Relaxed structures: R-3 Y6WO12(01-12) on P42/mmc PtS(110)

1 cell of Y6WO12(01-12) on 2 of PtS(110), with [01-1-1] along [001]; the film is strained by +1.0% and −4.6% in the plane and +1.6% along its normal. The learned potential PET-MAD placed the film on the substrate, for up to three pairs of terminations. DFT then relaxed up to 6 Å on each side of the interface, with the rest of the substrate held and the rest of the film rigid, and the same atoms of each slab alone.

The interface (60 O, 36 Pt, 36 S, 5 W and 30 Y atoms), relaxed in r2SCAN+rVV10:
167
Lattice="0 6.1213 0 -9.8329 0 0 0 0 56" pbc="T T F"
S -5.12 1.291 6.846
S -0.203 1.291 6.846
Pt -6.531 5.682 6.778
Pt -1.615 5.682 6.778
S -9.649 4.382 6.855
S -4.732 4.382 6.855
Pt -6.084 2.947 8.107
Pt -1.168 2.947 8.107
Pt -8.697 6.05 8.213
Pt -3.781 6.05 8.213
S -7.416 1.513 9.385
S -2.499 1.513 9.385
S -7.323 4.539 9.402
S -2.407 4.539 9.402
Pt -8.586 3.052 10.631
Pt -3.67 3.052 10.631
Pt -6.127 6.115 10.59
Pt -1.21 6.115 10.59
S -4.916 1.53 11.834
S 0 1.53 11.834
S -4.916 4.591 11.834
S 0 4.591 11.834
Pt -8.604 0 13.063
Pt -3.687 0 13.063
Pt -6.146 3.061 13.063
Pt -1.229 3.061 13.063
S -7.375 1.53 14.293
S -2.458 1.53 14.293
S -7.375 4.591 14.293
S -2.458 4.591 14.293
Pt -6.146 0 15.522
Pt -1.229 0 15.522
Pt -8.604 3.061 15.522
Pt -3.687 3.061 15.522
S -4.916 1.53 16.751
S 0 1.53 16.751
S -4.916 4.591 16.751
S 0 4.591 16.751
Pt -8.604 0 17.98
Pt -3.687 0 17.98
Pt -6.146 3.061 17.98
Pt -1.229 3.061 17.98
S -7.375 1.53 19.209
S -2.458 1.53 19.209
S -7.375 4.591 19.209
S -2.458 4.591 19.209
Pt -6.146 0 20.438
Pt -1.229 0 20.438
Pt -8.604 3.061 20.438
Pt -3.687 3.061 20.438
S -4.916 1.53 21.667
S 0 1.53 21.667
S -4.916 4.591 21.667
S 0 4.591 21.667
Pt -8.538 0.015 22.916
Pt -3.745 0 22.892
Pt -6.093 3.069 22.913
Pt -1.289 3.066 22.865
S -2.595 1.584 24.082
S -2.527 4.574 24.111
S -7.223 4.664 24.15
S -7.312 1.541 24.169
Pt -1.319 0.058 25.226
Pt -8.603 3.181 25.196
Pt -3.729 3.105 25.427
Pt -6.021 0.054 25.502
S -0.273 1.798 26.213
S -9.743 4.786 26.427
S -4.897 1.623 26.761
S -4.821 4.65 26.841
Pt -6.334 3.095 27.674
Pt -0.98 3.292 27.733
O -7.627 1.635 28.13
Y -9.514 0.776 28.577
O -7.419 4.324 29.029
Y -6.363 0.229 29.052
O -1.673 1.424 29.056
O -0.551 4.782 29.222
Y -2.711 5.542 29.581
O -9.231 2.475 30.205
O -4.781 5.54 30.213
O -3.175 3.517 30.337
O -8.342 0.004 30.44
W -8.821 4.267 30.445
Y -5.289 3.455 30.557
O -6.008 1.49 30.974
Y -1.581 2.358 31.152
O -2.614 0.389 31.6
O -7.518 3.816 31.747
O -0.3 4.422 31.714
Y -7.975 1.549 32.115
Y -4.705 0.208 32.36
O -0.251 1.36 32.711
O -4.945 4.04 32.779
O -2.288 3.29 33.287
Y -1.336 5.645 33.306
O -6.659 0.273 33.359
Y -7.353 4.464 34.017
O -4.371 1.69 34.157
O -8.045 2.405 34.265
W -3.883 3.513 34.326
O -9.555 4.62 34.383
O -3.396 5.334 34.49
Y -0.416 2.561 34.634
O -1.072 0.627 35.272
Y -6.459 1.391 35.349
O -5.507 3.709 35.386
O -2.824 2.993 35.868
O -7.55 5.654 35.936
Y -3.056 0.69 36.242
Y -9.63 5.413 36.544
O -5.134 0.45 36.852
O -0.03 3.108 36.918
O -7.18 2.391 37.402
Y -6.225 4.714 37.436
O -1.779 5.476 37.514
Y -2.437 3.542 38.153
O -9.287 0.768 38.293
O -3.129 1.483 38.401
W -8.799 2.591 38.462
O -4.638 3.698 38.518
O -8.313 4.412 38.626
Y -5.332 1.639 38.77
O -5.988 5.826 39.408
Y -1.542 0.469 39.484
O -0.591 2.787 39.522
O -7.74 2.071 40.004
O -2.634 4.732 40.071
Y -7.972 5.889 40.378
Y -4.713 4.491 40.68
O -0.218 5.649 40.987
O -4.946 2.186 41.054
O -2.263 1.469 41.538
Y -1.308 3.792 41.572
O -6.696 4.553 41.65
Y -7.353 2.62 42.289
O -4.371 5.967 42.428
O -8.045 0.561 42.536
W -3.883 1.669 42.597
O -9.555 2.776 42.654
O -3.396 3.49 42.761
Y -0.416 0.716 42.906
O -5.465 1.88 43.647
O -1.09 4.886 43.566
Y -6.459 5.691 43.622
O -2.782 1.101 44.132
O -7.511 3.814 44.206
Y -3.045 4.915 44.564
Y -9.586 3.579 44.801
O -0.004 1.304 45.105
O -5.13 4.812 45.152
O -7.162 0.667 45.624
Y -6.175 2.936 45.815
O -1.738 3.642 45.94
Y -2.432 1.639 46.272
O -9.229 5.107 46.534
W -8.79 0.883 46.725
O -4.503 1.911 46.665
O -8.35 2.699 46.823
O -3.154 5.738 46.805
Y -5.372 5.996 46.989
O -0.64 0.979 47.618
O -6.107 4.122 47.724
Y -1.337 4.929 47.711
O -7.705 0.378 48.163
Y -8.133 4.282 48.414
O -0.213 4.116 49.228

The strained slab of R-3 Y6WO12(01-12) alone (60 O, 5 W and 30 Y atoms), relaxed in r2SCAN+rVV10:
95
Lattice="0 6.1213 0 -9.8329 0 0 0 0 34.56" pbc="T T F"
O -7.563 1.077 6.52
Y -9.484 0.924 7.307
O -0.046 4.819 7.557
Y -6.427 0.273 8.021
O -1.664 1.077 8.042
O -7.134 4.22 8.117
Y -2.413 5.327 8.757
O -9.247 2.505 8.912
O -4.614 5.577 8.941
W -8.815 4.324 9.011
O -3.269 3.293 9.108
O -8.376 0.098 9.196
Y -5.343 3.56 9.477
O -6.032 1.554 9.803
Y -1.589 2.26 9.934
O -0.61 4.538 10.112
O -2.642 0.388 10.597
O -7.77 3.894 10.634
Y -8.015 1.62 10.935
Y -4.725 0.282 11.181
O -0.255 1.378 11.533
O -4.99 4.097 11.614
O -2.299 3.314 12.095
Y -1.312 5.627 12.124
O -6.68 0.313 12.173
Y -7.353 4.48 12.839
O -4.371 1.706 12.978
O -8.045 2.421 13.086
W -3.883 3.529 13.148
O -9.555 4.636 13.204
O -3.396 5.35 13.311
Y -0.416 2.576 13.456
O -1.072 0.643 14.094
Y -6.459 1.407 14.17
O -5.507 3.725 14.207
O -2.824 3.009 14.69
O -7.55 5.669 14.757
Y -3.056 0.706 15.063
Y -9.63 5.429 15.366
O -5.134 0.466 15.673
O -0.03 3.123 15.739
O -7.18 2.407 16.224
Y -6.225 4.729 16.258
O -1.779 5.491 16.335
Y -2.437 3.558 16.974
O -9.287 0.784 17.114
O -3.129 1.499 17.222
W -8.799 2.607 17.283
O -4.638 3.714 17.34
O -8.313 4.428 17.447
Y -5.332 1.654 17.591
O -5.988 5.842 18.229
Y -1.542 0.485 18.305
O -0.591 2.803 18.343
O -7.74 2.087 18.825
O -2.634 4.747 18.893
Y -7.972 5.905 19.199
Y -4.713 4.507 19.501
O -0.218 5.665 19.809
O -4.946 2.201 19.875
O -2.263 1.485 20.359
Y -1.308 3.807 20.393
O -6.696 4.569 20.471
Y -7.353 2.636 21.11
O -4.371 5.983 21.25
O -8.045 0.577 21.358
W -3.883 1.685 21.419
O -9.555 2.792 21.475
O -3.396 3.506 21.583
Y -0.416 0.732 21.727
O -1.09 4.902 22.388
Y -6.459 5.707 22.443
O -5.465 1.896 22.468
O -2.782 1.117 22.954
O -7.511 3.83 23.027
Y -3.045 4.931 23.385
Y -9.586 3.595 23.622
O -0.004 1.32 23.927
O -5.13 4.828 23.973
O -7.162 0.682 24.445
Y -6.175 2.952 24.636
O -1.738 3.658 24.761
Y -2.432 1.655 25.094
O -9.229 5.122 25.355
W -8.79 0.898 25.547
O -4.503 1.927 25.486
O -8.35 2.715 25.645
O -3.154 5.754 25.627
Y -5.372 6.012 25.81
O -0.64 0.995 26.439
O -6.107 4.138 26.546
Y -1.337 4.944 26.532
O -7.705 0.394 26.985
Y -8.133 4.298 27.235
O -0.213 4.132 28.049

The interface (60 O, 36 Pt, 36 S, 5 W and 30 Y atoms), relaxed in r2SCAN+rVV10:
167
Lattice="0 6.1213 0 -9.8329 0 0 0 0 56" pbc="T T F"
Pt -6.531 5.682 6.795
Pt -1.615 5.682 6.795
S -5.12 1.291 6.862
S -0.203 1.291 6.862
S -9.649 4.382 6.871
S -4.732 4.382 6.871
Pt -6.084 2.947 8.124
Pt -1.168 2.947 8.124
Pt -8.697 6.05 8.23
Pt -3.781 6.05 8.23
S -7.416 1.513 9.401
S -2.499 1.513 9.401
S -7.323 4.539 9.419
S -2.407 4.539 9.419
Pt -8.586 3.052 10.648
Pt -3.67 3.052 10.648
Pt -6.127 6.115 10.606
Pt -1.21 6.115 10.606
S -4.916 1.53 11.851
S 0 1.53 11.851
S -4.916 4.591 11.851
S 0 4.591 11.851
Pt -8.604 0 13.08
Pt -3.687 0 13.08
Pt -6.146 3.061 13.08
Pt -1.229 3.061 13.08
S -7.375 1.53 14.309
S -2.458 1.53 14.309
S -7.375 4.591 14.309
S -2.458 4.591 14.309
Pt -6.146 0 15.538
Pt -1.229 0 15.538
Pt -8.604 3.061 15.538
Pt -3.687 3.061 15.538
S -4.916 1.53 16.767
S 0 1.53 16.767
S -4.916 4.591 16.767
S 0 4.591 16.767
Pt -8.604 0 17.996
Pt -3.687 0 17.996
Pt -6.146 3.061 17.996
Pt -1.229 3.061 17.996
S -7.375 1.53 19.225
S -2.458 1.53 19.225
S -7.375 4.591 19.225
S -2.458 4.591 19.225
Pt -6.146 0 20.455
Pt -1.229 0 20.455
Pt -8.604 3.061 20.455
Pt -3.687 3.061 20.455
S -4.916 1.53 21.684
S 0 1.53 21.684
S -4.916 4.591 21.684
S 0 4.591 21.684
Pt -3.697 0.02 22.927
Pt -6.138 3.057 22.888
Pt -1.235 3.08 22.945
Pt -8.559 6.12 22.872
S -7.385 1.521 24.112
S -7.301 4.628 24.087
S -2.568 1.608 24.178
S -2.428 4.651 24.172
Pt -8.719 3.104 25.197
Pt -6.044 0.141 25.433
Pt -1.254 0.145 25.371
Pt -3.746 3.186 25.416
S -9.636 4.808 26.404
S -0.229 1.816 26.621
S -5.146 1.82 26.69
Pt -6.591 3.537 26.728
S -4.74 4.809 26.753
Pt -0.877 3.599 27.959
Y -8.723 0.179 28.585
O -6.73 6.056 29.071
O -1.91 2.543 29.346
O -0.408 5.011 29.47
O -4.726 2.127 29.71
Y -5.546 4.355 29.794
O -8.837 1.13 30.506
Y -9.563 3.212 30.591
W -3.156 2.206 30.718
O -7.254 3.362 30.679
O -2.715 0.393 30.829
Y -6.512 1.293 30.957
O -3.62 3.993 31.075
O -5.923 5.473 31.65
Y -0.669 0.19 31.746
O -1.42 2.413 31.896
O -4.294 1.727 32.307
O -9.274 4.484 32.299
Y -3.931 5.585 32.671
Y -7.188 4.168 32.953
O -7.042 1.856 33.266
O -1.842 5.321 33.286
O -9.66 1.142 33.815
Y -0.768 3.464 33.859
O -5.26 4.239 33.945
Y -4.557 2.304 34.557
O -7.54 5.652 34.697
O -3.865 0.246 34.805
W -8.028 1.353 34.866
O -2.356 2.46 34.922
O -8.514 3.174 35.03
Y -1.662 0.401 35.174
O -1.006 4.589 35.812
O -6.404 1.549 35.926
Y -5.452 5.353 35.888
O -9.087 0.833 36.408
O -4.361 3.494 36.475
Y -8.855 4.651 36.782
Y -2.281 3.253 37.084
O -6.776 4.411 37.391
O -2.048 0.948 37.458
O -4.731 0.231 37.942
Y -5.686 2.554 37.976
O -0.298 3.316 38.054
Y -9.474 1.382 38.693
O -2.623 4.73 38.832
O -8.782 5.445 38.94
W -3.111 0.431 39.001
O -7.272 1.538 39.058
O -3.598 2.252 39.165
Y -6.578 5.6 39.31
O -5.922 3.666 39.948
Y -0.535 4.43 40.024
O -1.487 0.627 40.061
O -4.17 6.032 40.544
O -9.277 2.572 40.611
Y -3.938 3.729 40.917
Y -7.197 2.331 41.22
O -1.86 3.489 41.527
O -6.964 0.026 41.593
Y -0.769 1.632 42.112
O -9.647 5.43 42.078
O -5.215 2.394 42.189
Y -4.557 0.46 42.828
O -7.54 3.808 42.968
O -3.865 4.523 43.076
W -8.028 5.63 43.137
O -2.356 0.616 43.194
O -8.514 1.33 43.301
Y -1.662 4.678 43.445
O -0.952 2.742 44.047
Y -5.45 3.522 44.147
O -6.404 5.838 44.188
O -4.399 1.645 44.719
O -9.015 5.115 44.722
Y -8.846 2.816 45.034
Y -2.306 1.389 45.317
O -6.768 2.535 45.701
O -1.845 5.288 45.711
O -4.787 4.576 46.097
Y -5.585 0.689 46.277
O -0.295 1.511 46.328
O -2.659 3.009 46.915
Y -9.68 5.629 46.96
O -3.493 0.477 47.165
O -8.839 3.615 47.351
W -3.167 4.768 47.375
O -7.305 5.789 47.433
Y -6.419 3.745 47.46
Y -0.72 2.615 48.117
O -1.552 4.804 48.359
O -6.054 1.907 48.457
O -4.445 4.53 48.635
O -9.404 0.964 49.006
Y -7.384 0.631 49.256

The strained slab of R-3 Y6WO12(01-12) alone (60 O, 5 W and 30 Y atoms), relaxed in r2SCAN+rVV10:
95
Lattice="0 6.1213 0 -9.8329 0 0 0 0 33.6" pbc="T T F"
Y -8.62 0.22 6.54
O -6.606 5.986 6.781
O -1.746 2.477 7.169
O -0.102 5.055 7.331
O -4.627 2.163 7.438
Y -5.459 4.355 7.684
O -8.704 1.184 8.356
W -3.014 2.204 8.434
Y -9.591 3.232 8.354
O -7.177 3.356 8.451
O -2.666 0.376 8.631
Y -6.325 1.346 8.851
O -3.533 3.963 8.892
Y -0.587 0.17 9.537
O -5.887 5.461 9.469
O -1.389 2.4 9.71
O -4.326 1.681 10.082
O -9.238 4.443 10.105
Y -3.87 5.582 10.485
Y -7.161 4.158 10.769
O -6.996 1.858 11.075
O -1.778 5.326 11.082
O -9.609 1.132 11.613
Y -0.727 3.454 11.663
O -5.224 4.232 11.751
Y -4.515 2.296 12.359
O -7.497 5.644 12.498
O -3.823 0.237 12.607
W -7.986 1.345 12.667
O -2.314 2.452 12.724
O -8.472 3.166 12.831
Y -1.62 0.393 12.976
O -0.964 4.58 13.614
O -6.361 1.541 13.728
Y -5.41 5.344 13.69
O -9.045 0.825 14.21
O -4.318 3.486 14.277
Y -8.813 4.643 14.583
Y -2.239 3.245 14.886
O -6.734 4.403 15.193
O -2.006 0.94 15.259
O -4.689 0.223 15.744
Y -5.644 2.546 15.778
O -0.256 3.308 15.855
Y -9.432 1.374 16.494
O -2.581 4.721 16.634
O -8.74 5.437 16.742
W -3.069 0.423 16.803
O -7.23 1.53 16.86
O -3.555 2.244 16.967
Y -6.536 5.592 17.111
O -5.88 3.658 17.75
Y -0.493 4.422 17.826
O -1.445 0.619 17.863
O -4.128 6.024 18.345
O -9.235 2.564 18.413
Y -3.896 3.721 18.719
Y -7.155 2.323 19.021
O -1.818 3.481 19.329
O -6.922 0.018 19.395
Y -0.727 1.624 19.913
O -9.605 5.422 19.88
O -5.173 2.386 19.991
Y -4.515 0.452 20.63
O -7.497 3.799 20.77
O -3.823 4.514 20.878
W -7.986 5.622 20.939
O -2.314 0.608 20.996
O -8.472 1.322 21.103
Y -1.62 4.67 21.247
O -0.91 2.734 21.849
Y -5.408 3.514 21.949
O -6.362 5.83 21.99
O -4.357 1.637 22.52
O -8.973 5.107 22.524
Y -8.804 2.808 22.836
Y -2.264 1.381 23.119
O -6.726 2.527 23.503
O -1.803 5.28 23.513
O -4.745 4.568 23.898
Y -5.543 0.681 24.079
O -0.253 1.503 24.13
O -2.617 3.001 24.716
Y -9.638 5.621 24.762
O -3.451 0.469 24.967
O -8.797 3.607 25.153
W -3.125 4.76 25.177
O -7.263 5.78 25.235
Y -6.377 3.736 25.262
Y -0.677 2.607 25.919
O -1.51 4.796 26.161
O -6.011 1.899 26.259
O -4.403 4.522 26.436
O -9.362 0.956 26.808
Y -7.341 0.623 27.058
